Relaxed structures: Pm-3m KMgF3(100) on R-3m Sr2NBr(0001)

5 cells of KMgF3(100) on 6 of Sr2NBr(0001), with [010] along [11-20]; the film is strained by +3.2% and −0.7% in the plane and −0.5% along its normal. The learned potential PET-MAD placed the film on the substrate, for up to three pairs of terminations. DFT then relaxed up to 6 Å on each side of the interface, with the rest of the substrate held and the rest of the film rigid, and the same atoms of each slab alone.

The interface (18 Br, 75 F, 25 K, 25 Mg, 18 N and 36 Sr atoms), relaxed in r2SCAN+rVV10:
197
Lattice="-1.9615 3.3975 0 -17.6538 -10.1924 0 0 0 56" pbc="T T F"
Br -13.779 -5.689 7.074
Br -7.894 -2.291 7.074
Br -2.01 1.106 7.074
Sr -13.789 -3.432 9.166
Sr -7.904 -0.035 9.166
Sr -2.019 3.363 9.166
Sr -15.646 -6.772 9.252
Sr -9.761 -3.374 9.252
Sr -3.877 0.023 9.252
N -17.64 -7.92 10.535
N -11.755 -4.522 10.535
N -5.87 -1.125 10.535
N -13.748 -7.936 10.584
N -7.864 -4.538 10.584
N -1.979 -1.141 10.584
Sr -17.669 -5.674 11.863
Sr -13.716 -5.654 11.883
Sr -11.785 -2.276 11.863
Sr -7.831 -2.256 11.883
Sr -5.9 1.121 11.863
Sr -1.946 1.141 11.883
Br -15.692 -6.795 14.183
Br -11.769 -6.795 14.183
Br -9.808 -3.398 14.183
Br -5.885 -3.397 14.183
Br -3.923 0 14.183
Br 0 0 14.183
Sr -17.654 -7.927 16.493
Sr -13.731 -7.927 16.493
Sr -11.769 -4.53 16.493
Sr -7.846 -4.53 16.493
Sr -5.885 -1.133 16.493
Sr -1.962 -1.132 16.493
N -15.692 -9.06 17.825
N -13.731 -5.662 17.825
N -9.808 -5.662 17.825
N -7.846 -2.265 17.825
N -3.923 -2.265 17.825
N -1.962 1.133 17.825
Sr -15.692 -6.795 19.157
Sr -11.769 -6.795 19.157
Sr -9.808 -3.398 19.157
Sr -5.885 -3.397 19.157
Sr -3.923 0 19.157
Sr 0 0 19.157
Br -17.654 -7.927 21.466
Br -13.731 -7.927 21.466
Br -11.769 -4.53 21.466
Br -7.846 -4.53 21.466
Br -5.885 -1.133 21.466
Br -1.962 -1.132 21.466
Sr -11.76 -2.264 23.743
Sr -17.63 -5.655 23.795
Sr -13.734 -5.67 23.769
Sr -7.854 -2.272 23.751
Sr -5.884 1.13 23.784
Sr -1.97 1.123 23.758
N -19.602 -6.794 25.075
N -15.701 -6.807 25.136
N -13.707 -3.39 25.068
N -9.819 -3.409 25.054
N -7.832 0.006 25.09
N -3.95 -0.02 25.112
Sr -17.689 -7.955 26.404
Sr -11.771 -4.537 26.382
Sr -5.943 -1.168 26.426
Sr -9.783 -1.123 26.413
Sr -3.894 2.275 26.44
Sr -15.617 -4.494 26.479
Br -13.609 -5.601 28.508
Br -7.926 -2.318 28.488
Br -1.956 1.125 28.488
F -6.351 0.809 30.857
F -16.919 -5.289 30.964
F -10.671 -3.945 31.022
F -17.688 -7.998 31.148
F -13.425 -3.271 31.122
F -9.872 -1.219 31.128
Mg -12.449 -4.972 31.225
Mg -8.882 -2.913 31.215
F -3.622 0.122 31.219
Mg -1.829 1.16 31.236
F -2.808 2.86 31.225
Mg -15.947 -6.993 31.28
Mg -5.364 -0.885 31.256
F -14.218 -5.996 31.406
F -7.097 -1.885 31.367
K -18.72 -6.329 33.122
K -11.64 -2.242 33.077
K -4.548 1.853 33.128
F -16.013 -7.032 33.194
F -12.36 -4.923 33.171
K -15.149 -4.268 33.172
F -8.954 -2.956 33.164
F -5.326 -0.864 33.177
K -8.136 -0.22 33.155
F -1.814 1.167 33.187
F -14.186 -5.978 35.129
F -16.931 -5.298 35.145
Mg -12.41 -4.953 35.146
F -13.406 -3.263 35.14
Mg -8.904 -2.929 35.143
F -7.13 -1.905 35.127
F -9.87 -1.222 35.135
Mg -5.357 -0.882 35.15
F -3.593 0.137 35.148
F -6.345 0.813 35.139
F -2.812 2.853 35.146
F -17.722 -8.02 35.163
Mg -15.961 -7.003 35.157
F -10.657 -3.941 35.162
Mg -1.828 1.157 35.153
F -15.953 -6.999 37.119
K -18.7 -6.319 37.119
F -12.423 -4.96 37.119
K -15.169 -4.281 37.119
F -8.892 -2.922 37.119
K -11.638 -2.242 37.119
F -5.361 -0.883 37.119
K -8.107 -0.204 37.119
F -1.83 1.155 37.119
K -4.577 1.835 37.119
F -17.719 -8.018 39.085
Mg -15.953 -6.999 39.085
F -14.188 -5.98 39.085
F -16.934 -5.3 39.085
Mg -12.423 -4.96 39.085
F -10.657 -3.941 39.085
F -13.403 -3.262 39.085
Mg -8.892 -2.922 39.085
F -7.126 -1.903 39.085
F -9.873 -1.223 39.085
Mg -5.361 -0.883 39.085
F -3.596 0.136 39.085
F -6.342 0.815 39.085
Mg -1.83 1.155 39.085
F -2.811 2.854 39.085
F -15.953 -6.999 41.051
K -18.7 -6.319 41.051
F -12.423 -4.96 41.051
K -15.169 -4.281 41.051
F -8.892 -2.922 41.051
K -11.638 -2.242 41.051
F -5.361 -0.883 41.051
K -8.107 -0.204 41.051
F -1.83 1.155 41.051
K -4.577 1.835 41.051
F -17.719 -8.018 43.017
Mg -15.953 -6.999 43.017
F -14.188 -5.98 43.017
F -16.934 -5.3 43.017
Mg -12.423 -4.96 43.017
F -10.657 -3.941 43.017
F -13.403 -3.262 43.017
Mg -8.892 -2.922 43.017
F -7.126 -1.903 43.017
F -9.873 -1.223 43.017
Mg -5.361 -0.883 43.017
F -3.596 0.136 43.017
F -6.342 0.815 43.017
Mg -1.83 1.155 43.017
F -2.811 2.854 43.017
F -15.955 -6.998 44.99
K -18.701 -6.322 44.975
F -12.424 -4.96 44.99
K -15.17 -4.283 44.975
F -8.893 -2.921 44.99
K -11.639 -2.245 44.975
F -5.362 -0.882 44.99
K -8.109 -0.206 44.975
F -1.832 1.156 44.99
K -4.578 1.832 44.975
F -17.719 -8.018 46.953
Mg -15.955 -6.998 46.971
F -14.188 -5.98 46.953
F -16.934 -5.299 46.954
Mg -12.424 -4.96 46.971
F -10.657 -3.941 46.953
F -13.404 -3.261 46.954
Mg -8.894 -2.921 46.971
F -7.126 -1.903 46.953
F -9.873 -1.222 46.954
Mg -5.363 -0.883 46.971
F -3.596 0.136 46.953
F -6.342 0.816 46.954
Mg -1.832 1.155 46.971
F -2.811 2.855 46.954
K -18.697 -6.318 48.846
K -15.167 -4.28 48.846
K -11.636 -2.241 48.846
K -8.105 -0.203 48.846
K -4.574 1.836 48.846
F -15.956 -6.997 48.937
F -12.425 -4.958 48.937
F -8.895 -2.919 48.937
F -5.364 -0.881 48.937
F -1.833 1.157 48.937

The strained slab of Pm-3m KMgF3(100) alone (75 F, 25 K and 25 Mg atoms), relaxed in r2SCAN+rVV10:
125
Lattice="-1.9615 3.3975 0 -17.6538 -10.1924 0 0 0 32" pbc="T T F"
F -16.934 -5.301 7.08
F -13.404 -3.265 7.082
F -9.871 -1.224 7.08
F -6.338 0.813 7.08
F -2.808 2.853 7.086
F -17.716 -8.018 7.169
Mg -15.952 -7 7.236
F -14.185 -5.983 7.17
Mg -12.419 -4.963 7.237
F -10.655 -3.942 7.171
Mg -8.885 -2.922 7.237
F -7.121 -1.903 7.168
Mg -5.356 -0.884 7.236
F -3.591 0.135 7.17
Mg -1.827 1.155 7.239
K -18.693 -6.318 9.111
K -15.166 -4.278 9.1
K -11.633 -2.242 9.106
K -8.098 -0.203 9.108
K -4.571 1.834 9.108
F -15.952 -7 9.165
F -12.421 -4.962 9.165
F -8.888 -2.923 9.165
F -5.357 -0.884 9.165
F -1.828 1.154 9.168
F -17.715 -8.02 11.129
Mg -15.949 -6.999 11.136
F -14.185 -5.981 11.128
F -16.932 -5.302 11.126
Mg -12.419 -4.962 11.136
F -10.654 -3.942 11.126
F -13.4 -3.263 11.127
Mg -8.889 -2.923 11.136
F -7.121 -1.904 11.128
F -9.87 -1.225 11.126
Mg -5.356 -0.885 11.136
F -3.591 0.132 11.127
F -6.34 0.812 11.124
Mg -1.825 1.153 11.136
F -2.809 2.85 11.127
F -15.948 -7 13.102
K -18.694 -6.321 13.102
F -12.418 -4.962 13.102
K -15.164 -4.282 13.102
F -8.887 -2.923 13.102
K -11.633 -2.244 13.102
F -5.356 -0.885 13.102
K -8.102 -0.205 13.102
F -1.825 1.154 13.102
K -4.571 1.833 13.102
F -17.714 -8.019 15.068
Mg -15.948 -7 15.068
F -14.183 -5.981 15.068
F -16.929 -5.301 15.068
Mg -12.418 -4.962 15.068
F -10.652 -3.942 15.068
F -13.398 -3.263 15.068
Mg -8.887 -2.923 15.068
F -7.121 -1.904 15.068
F -9.867 -1.224 15.068
Mg -5.356 -0.885 15.068
F -3.591 0.135 15.068
F -6.337 0.814 15.068
Mg -1.825 1.154 15.068
F -2.806 2.853 15.068
F -15.948 -7 17.034
K -18.694 -6.321 17.034
F -12.418 -4.962 17.034
K -15.164 -4.282 17.034
F -8.887 -2.923 17.034
K -11.633 -2.244 17.034
F -5.356 -0.885 17.034
K -8.102 -0.205 17.034
F -1.825 1.154 17.034
K -4.571 1.833 17.034
F -17.714 -8.019 19
Mg -15.948 -7 19
F -14.183 -5.981 19
F -16.929 -5.301 19
Mg -12.418 -4.962 19
F -10.652 -3.942 19
F -13.398 -3.263 19
Mg -8.887 -2.923 19
F -7.121 -1.904 19
F -9.867 -1.224 19
Mg -5.356 -0.885 19
F -3.591 0.135 19
F -6.337 0.814 19
Mg -1.825 1.154 19
F -2.806 2.853 19
F -15.95 -6.999 20.973
K -18.696 -6.323 20.958
F -12.419 -4.961 20.973
K -15.165 -4.284 20.958
F -8.888 -2.922 20.973
K -11.634 -2.246 20.958
F -5.357 -0.884 20.973
K -8.104 -0.207 20.958
F -1.827 1.155 20.973
K -4.573 1.831 20.958
F -17.713 -8.019 22.936
F -14.183 -5.981 22.936
F -16.929 -5.3 22.937
F -10.652 -3.942 22.936
F -13.399 -3.262 22.937
F -7.121 -1.904 22.936
F -9.868 -1.223 22.937
F -3.59 0.134 22.936
F -6.337 0.815 22.937
F -2.806 2.854 22.937
Mg -15.95 -7 22.955
Mg -12.419 -4.961 22.955
Mg -8.889 -2.923 22.955
Mg -5.358 -0.884 22.955
Mg -1.827 1.154 22.955
K -18.692 -6.319 24.83
K -15.162 -4.281 24.83
K -11.631 -2.242 24.83
K -8.1 -0.204 24.83
K -4.569 1.835 24.83
F -15.951 -6.998 24.92
F -12.42 -4.959 24.92
F -8.889 -2.921 24.92
F -5.359 -0.882 24.92
F -1.828 1.156 24.92

The interface (18 Br, 75 F, 25 K, 25 Mg, 18 N and 36 Sr atoms), relaxed in r2SCAN+rVV10:
197
Lattice="-1.9615 3.3975 0 -17.6538 -10.1924 0 0 0 56" pbc="T T F"
Br -13.779 -5.689 6.766
Br -7.894 -2.291 6.766
Br -2.01 1.106 6.766
Sr -15.646 -6.772 8.944
Sr -13.789 -3.432 8.858
Sr -9.761 -3.374 8.944
Sr -7.904 -0.035 8.858
Sr -3.877 0.023 8.944
Sr -2.019 3.363 8.858
N -17.64 -7.92 10.228
N -11.755 -4.522 10.228
N -5.87 -1.125 10.228
N -13.748 -7.936 10.276
N -7.864 -4.538 10.276
N -1.979 -1.141 10.276
Sr -17.669 -5.674 11.556
Sr -13.716 -5.654 11.575
Sr -11.785 -2.276 11.556
Sr -7.831 -2.256 11.575
Sr -5.9 1.121 11.556
Sr -1.946 1.141 11.575
Br -15.692 -6.795 13.876
Br -11.769 -6.795 13.876
Br -9.808 -3.398 13.876
Br -5.885 -3.397 13.876
Br -3.923 0 13.876
Br 0 0 13.876
Sr -17.654 -7.927 16.185
Sr -13.731 -7.927 16.185
Sr -11.769 -4.53 16.185
Sr -7.846 -4.53 16.185
Sr -5.885 -1.133 16.185
Sr -1.962 -1.132 16.185
N -15.692 -9.06 17.517
N -13.731 -5.662 17.517
N -9.808 -5.662 17.517
N -7.846 -2.265 17.517
N -3.923 -2.265 17.517
N -1.962 1.133 17.517
Sr -15.692 -6.795 18.849
Sr -11.769 -6.795 18.849
Sr -9.808 -3.398 18.849
Sr -5.885 -3.397 18.849
Sr -3.923 0 18.849
Sr 0 0 18.849
Br -17.654 -7.927 21.159
Br -13.731 -7.927 21.159
Br -11.769 -4.53 21.159
Br -7.846 -4.53 21.159
Br -5.885 -1.133 21.159
Br -1.962 -1.132 21.159
Sr -13.745 -5.672 23.448
Sr -15.683 -9.054 23.469
Sr -9.791 -5.651 23.478
Sr -7.86 -2.27 23.463
Sr -3.91 -2.254 23.491
Sr -1.984 1.123 23.462
N -17.647 -10.186 24.772
N -15.712 -6.807 24.798
N -11.758 -6.789 24.762
N -9.821 -3.402 24.813
N -5.874 -3.388 24.781
N -3.94 -0.005 24.825
Sr -17.7 -7.953 26.084
Sr -11.818 -4.557 26.084
Sr -5.935 -1.158 26.107
Sr -15.646 -4.506 26.151
Sr -7.796 -4.495 26.174
Sr -1.908 -1.095 26.185
Br -13.698 -5.652 28.222
Br -7.824 -2.242 28.275
Br -1.901 1.179 28.275
F -4.022 -2.039 31.337
F -14.658 -8.18 31.369
F -11.04 -6.09 31.37
F -7.578 -4.099 31.399
F -0.465 0.008 31.401
K -17.385 -7.49 31.497
K -13.835 -5.429 31.484
K -10.275 -3.385 31.498
K -6.796 -1.373 31.462
K -3.212 0.697 31.461
Mg -14.622 -8.157 33.333
F -12.852 -7.133 33.345
Mg -11.08 -6.112 33.333
Mg -4.023 -2.039 33.313
F -5.004 -0.34 33.342
F -16.383 -9.175 33.388
F -15.598 -6.456 33.366
F -9.317 -5.096 33.389
F -12.065 -4.416 33.366
Mg -7.552 -4.078 33.351
F -5.786 -3.057 33.351
F -8.53 -2.378 33.385
F -2.261 -1.021 33.352
Mg -0.493 -0.003 33.352
F -1.476 1.694 33.386
F -14.61 -8.15 35.323
K -17.361 -7.474 35.343
F -11.092 -6.119 35.323
K -13.831 -5.436 35.334
F -7.546 -4.074 35.33
K -10.301 -3.399 35.344
F -4.024 -2.039 35.314
K -6.764 -1.356 35.333
F -0.5 -0.006 35.331
K -3.244 0.675 35.334
F -16.381 -9.174 37.297
Mg -14.616 -8.155 37.297
F -12.85 -7.135 37.297
F -15.597 -6.456 37.297
Mg -11.085 -6.116 37.297
F -9.32 -5.097 37.297
F -12.066 -4.417 37.297
Mg -7.554 -4.078 37.297
F -5.789 -3.058 37.297
F -8.535 -2.379 37.297
Mg -4.023 -2.039 37.297
F -2.258 -1.02 37.297
F -5.004 -0.34 37.297
Mg -0.493 -0.001 37.297
F -1.474 1.698 37.297
F -14.616 -8.155 39.263
K -17.362 -7.475 39.263
F -11.085 -6.116 39.263
K -13.831 -5.437 39.263
F -7.554 -4.078 39.263
K -10.3 -3.398 39.263
F -4.023 -2.039 39.263
K -6.77 -1.36 39.263
F -0.493 -0.001 39.263
K -3.239 0.679 39.263
F -16.381 -9.174 41.229
Mg -14.616 -8.155 41.229
F -12.85 -7.135 41.229
F -15.597 -6.456 41.229
Mg -11.085 -6.116 41.229
F -9.32 -5.097 41.229
F -12.066 -4.417 41.229
Mg -7.554 -4.078 41.229
F -5.789 -3.058 41.229
F -8.535 -2.379 41.229
Mg -4.023 -2.039 41.229
F -2.258 -1.02 41.229
F -5.004 -0.34 41.229
Mg -0.493 -0.001 41.229
F -1.474 1.698 41.229
F -14.616 -8.155 43.195
K -17.362 -7.475 43.195
F -11.085 -6.116 43.195
K -13.831 -5.437 43.195
F -7.554 -4.078 43.195
K -10.3 -3.398 43.195
F -4.023 -2.039 43.195
K -6.77 -1.36 43.195
F -0.493 -0.001 43.195
K -3.239 0.679 43.195
F -16.383 -9.174 45.169
Mg -14.616 -8.154 45.162
F -12.853 -7.136 45.169
F -15.599 -6.458 45.171
Mg -11.085 -6.116 45.162
F -9.322 -5.097 45.169
F -12.069 -4.419 45.171
Mg -7.554 -4.077 45.162
F -5.791 -3.059 45.169
F -8.538 -2.381 45.171
Mg -4.024 -2.039 45.162
F -2.26 -1.02 45.169
F -5.007 -0.343 45.171
Mg -0.493 0 45.162
F -1.476 1.696 45.171
F -14.617 -8.153 47.131
F -11.086 -6.115 47.131
F -7.555 -4.077 47.131
F -4.024 -2.038 47.131
F -0.494 0 47.131
K -17.364 -7.475 47.183
K -13.834 -5.436 47.183
K -10.303 -3.398 47.183
K -6.772 -1.359 47.183
K -3.241 0.679 47.183
F -16.385 -9.175 49.116
Mg -14.619 -8.154 49.06
F -12.854 -7.136 49.116
Mg -11.088 -6.115 49.06
F -9.323 -5.098 49.116
Mg -7.557 -4.077 49.06
F -5.793 -3.059 49.116
Mg -4.027 -2.038 49.06
F -2.262 -1.021 49.116
Mg -0.496 0 49.06
F -15.601 -6.456 49.22
F -12.07 -4.417 49.22
F -8.54 -2.379 49.22
F -5.009 -0.34 49.22
F -1.478 1.698 49.22

The strained slab of Pm-3m KMgF3(100) alone (75 F, 25 K and 25 Mg atoms), relaxed in r2SCAN+rVV10:
125
Lattice="-1.9615 3.3975 0 -17.6538 -10.1924 0 0 0 32" pbc="T T F"
F -14.618 -8.153 7.08
F -11.087 -6.114 7.08
F -7.556 -4.076 7.08
F -4.026 -2.037 7.08
F -0.495 0.001 7.08
K -17.362 -7.473 7.169
K -13.831 -5.435 7.169
K -10.3 -3.396 7.169
K -6.769 -1.358 7.169
K -3.239 0.681 7.169
Mg -14.617 -8.153 9.039
Mg -11.086 -6.114 9.039
Mg -7.556 -4.076 9.039
Mg -4.025 -2.037 9.039
Mg -0.494 0.001 9.039
F -16.383 -9.172 9.063
F -12.852 -7.134 9.063
F -15.598 -6.454 9.068
F -9.321 -5.095 9.063
F -12.068 -4.416 9.068
F -5.79 -3.057 9.063
F -8.537 -2.377 9.067
F -2.26 -1.018 9.063
F -5.006 -0.339 9.068
F -1.475 1.7 9.068
F -14.617 -8.153 11.025
K -17.362 -7.473 11.039
F -11.086 -6.114 11.025
K -13.831 -5.435 11.039
F -7.556 -4.076 11.025
K -10.3 -3.396 11.039
F -4.025 -2.037 11.025
K -6.769 -1.358 11.039
F -0.494 0.001 11.025
K -3.239 0.681 11.039
F -16.382 -9.172 12.999
Mg -14.616 -8.153 12.999
F -12.851 -7.134 12.999
F -15.597 -6.454 12.999
Mg -11.086 -6.114 12.999
F -9.32 -5.095 12.999
F -12.066 -4.416 12.999
Mg -7.555 -4.076 12.999
F -5.79 -3.057 12.999
F -8.536 -2.377 12.999
Mg -4.024 -2.038 12.999
F -2.259 -1.018 12.999
F -5.005 -0.339 12.999
Mg -0.493 0.001 12.999
F -1.474 1.7 12.999
F -14.616 -8.153 14.965
K -17.363 -7.473 14.965
F -11.086 -6.114 14.965
K -13.832 -5.435 14.965
F -7.555 -4.076 14.965
K -10.301 -3.397 14.965
F -4.024 -2.038 14.965
K -6.77 -1.358 14.965
F -0.493 0.001 14.965
K -3.24 0.68 14.965
F -16.382 -9.172 16.931
Mg -14.616 -8.153 16.931
F -12.851 -7.134 16.931
F -15.597 -6.454 16.931
Mg -11.086 -6.114 16.931
F -9.32 -5.095 16.931
F -12.066 -4.416 16.931
Mg -7.555 -4.076 16.931
F -5.79 -3.057 16.931
F -8.536 -2.377 16.931
Mg -4.024 -2.038 16.931
F -2.259 -1.018 16.931
F -5.005 -0.339 16.931
Mg -0.493 0.001 16.931
F -1.474 1.7 16.931
F -14.616 -8.153 18.897
K -17.363 -7.473 18.897
F -11.086 -6.114 18.897
K -13.832 -5.435 18.897
F -7.555 -4.076 18.897
K -10.301 -3.397 18.897
F -4.024 -2.038 18.897
K -6.77 -1.358 18.897
F -0.493 0.001 18.897
K -3.24 0.68 18.897
F -16.384 -9.172 20.87
Mg -14.617 -8.153 20.864
F -12.853 -7.134 20.87
F -15.6 -6.456 20.873
Mg -11.086 -6.114 20.864
F -9.322 -5.095 20.87
F -12.069 -4.418 20.873
Mg -7.555 -4.076 20.864
F -5.792 -3.057 20.87
F -8.538 -2.379 20.873
Mg -4.024 -2.037 20.864
F -2.261 -1.018 20.87
F -5.008 -0.341 20.873
Mg -0.493 0.001 20.864
F -1.477 1.698 20.873
F -14.617 -8.152 22.833
F -11.087 -6.114 22.833
F -7.556 -4.075 22.833
F -4.025 -2.037 22.833
F -0.494 0.002 22.833
K -17.365 -7.473 22.885
K -13.834 -5.435 22.885
K -10.304 -3.396 22.885
K -6.773 -1.358 22.885
K -3.242 0.68 22.885
F -16.386 -9.173 24.818
Mg -14.62 -8.152 24.762
F -12.855 -7.135 24.818
Mg -11.089 -6.114 24.762
F -9.324 -5.096 24.818
Mg -7.558 -4.075 24.762
F -5.793 -3.058 24.818
Mg -4.027 -2.037 24.762
F -2.263 -1.019 24.818
Mg -0.496 0.002 24.762
F -15.602 -6.454 24.922
F -12.071 -4.416 24.922
F -8.54 -2.377 24.922
F -5.009 -0.339 24.922
F -1.479 1.7 24.922
